Relaxed surfaces of Ti5C6Ta2Ir2 (R-3m)

Miller indices refer to the conventional cell with roughly a = 3.0 Å, c = 63.9 Å. A slab's termination, or an adsorbate's site, needn't be the most stable one. Unless it was free, the lattice is the bulk crystal's, which may come from another functional.

A (0001) slab (6 C, 2 Ir, 2 Ta and 5 Ti atoms), relaxed in r2SCAN:
15
Lattice="3.0522 0 0 -1.5261 2.6433 0 0 0 34.0392" pbc="T T F"
Ir 0 0 7.538
Ti 0 1.762 9.424
C 1.526 0.881 10.628
Ta 0 0 11.965
C 0 1.762 13.263
Ti 1.526 0.881 14.524
C 0 0 15.768
Ti 0 1.762 17.02
C 1.526 0.881 18.271
Ti 0 0 19.515
C 0 1.762 20.777
Ta 1.526 0.881 22.074
C 0 0 23.411
Ti 0 1.762 24.615
Ir 1.526 0.881 26.501

A (0001) slab with F added as an adsorbate (24 C, 1 F, 8 Ir, 8 Ta and 20 Ti atoms), relaxed in r2SCAN with the first 32 atoms held:
61
Lattice="6.1045 0 0 -3.0522 5.2866 0 0 0 34.0392" pbc="T T F"
Ir 0 0 6.288
Ir 3.052 0 6.288
Ir -1.526 2.643 6.288
Ir 1.526 2.643 6.288
Ti 0 1.762 8.174
Ti 3.052 1.762 8.174
Ti -1.526 4.406 8.174
Ti 1.526 4.406 8.174
C 1.526 0.881 9.378
C 4.578 0.881 9.378
C 0 3.524 9.378
C 3.052 3.524 9.378
Ta 0 0 10.715
Ta 3.052 0 10.715
Ta -1.526 2.643 10.715
Ta 1.526 2.643 10.715
C 0 1.762 12.013
C 3.052 1.762 12.013
C -1.526 4.406 12.013
C 1.526 4.406 12.013
Ti 1.526 0.881 13.274
Ti 4.578 0.881 13.274
Ti 0 3.524 13.274
Ti 3.052 3.524 13.274
C 0 0 14.518
C 3.052 0 14.518
C -1.526 2.643 14.518
C 1.526 2.643 14.518
Ti 0 1.762 15.77
Ti 3.052 1.762 15.77
Ti -1.526 4.406 15.77
Ti 1.526 4.406 15.77
C 1.526 0.881 17.022
C 4.579 0.88 17.019
C 0.001 3.525 17.019
C 3.052 3.525 17.019
Ti 0.001 0 18.263
Ti 3.052 0 18.263
Ti -1.526 2.643 18.27
Ti 1.527 2.642 18.264
C -0.002 1.763 19.525
C 3.055 1.763 19.525
C -1.525 4.403 19.526
C 1.527 4.406 19.527
Ta 1.527 0.88 20.821
Ta 4.579 0.881 20.824
Ta 0 3.524 20.827
Ta 3.054 3.524 20.826
C -1.525 2.646 22.149
C 1.526 2.646 22.155
C -3.051 5.284 22.161
C 0.001 5.283 22.16
Ti 0.019 1.753 23.375
Ti 3.036 1.751 23.371
Ti -1.526 4.426 23.397
Ti 1.529 4.409 23.361
Ir 1.537 0.937 25.275
Ir 4.571 0.881 25.258
Ir 0.043 3.506 25.264
Ir 3.015 3.503 25.263
F 1.566 1.063 27.25

A (0001) slab with F added as an adsorbate (24 C, 1 F, 8 Ir, 8 Ta and 20 Ti atoms), relaxed in r2SCAN with the first 32 atoms held:
61
Lattice="6.1045 0 0 -3.0522 5.2866 0 0 0 34.0392" pbc="T T F"
Ir 0 0 6.288
Ir 3.052 0 6.288
Ir -1.526 2.643 6.288
Ir 1.526 2.643 6.288
Ti 0 1.762 8.174
Ti 3.052 1.762 8.174
Ti -1.526 4.406 8.174
Ti 1.526 4.406 8.174
C 1.526 0.881 9.378
C 4.578 0.881 9.378
C 0 3.524 9.378
C 3.052 3.524 9.378
Ta 0 0 10.715
Ta 3.052 0 10.715
Ta -1.526 2.643 10.715
Ta 1.526 2.643 10.715
C 0 1.762 12.013
C 3.052 1.762 12.013
C -1.526 4.406 12.013
C 1.526 4.406 12.013
Ti 1.526 0.881 13.274
Ti 4.578 0.881 13.274
Ti 0 3.524 13.274
Ti 3.052 3.524 13.274
C 0 0 14.518
C 3.052 0 14.518
C -1.526 2.643 14.518
C 1.526 2.643 14.518
Ti 0 1.762 15.77
Ti 3.052 1.762 15.77
Ti -1.526 4.406 15.77
Ti 1.526 4.406 15.77
C 1.525 0.88 17.022
C 4.577 0.881 17.024
C -0.001 3.524 17.022
C 3.051 3.524 17.022
Ti 3.052 0 18.268
Ti 6.102 0 18.267
Ti 1.524 2.642 18.27
Ti 4.577 2.641 18.267
C -0.004 1.76 19.527
C 3.049 1.758 19.528
C -1.529 4.404 19.531
C 1.521 4.405 19.528
Ta 1.524 0.878 20.829
Ta 4.572 0.877 20.835
Ta -0.004 3.525 20.829
Ta 3.052 3.524 20.825
C 1.525 2.642 22.15
C 4.565 2.653 22.17
C -0.014 5.278 22.185
C 3.054 5.27 22.17
Ti -0.024 1.749 23.324
Ti 3.037 1.763 23.359
Ti -1.557 4.387 23.389
Ti 1.519 4.391 23.359
Ir 4.705 0.954 25.247
Ir 1.481 1.143 25.332
Ir 0.204 3.354 25.332
Ir 2.979 3.482 25.261
F -0.7 4.882 26.575
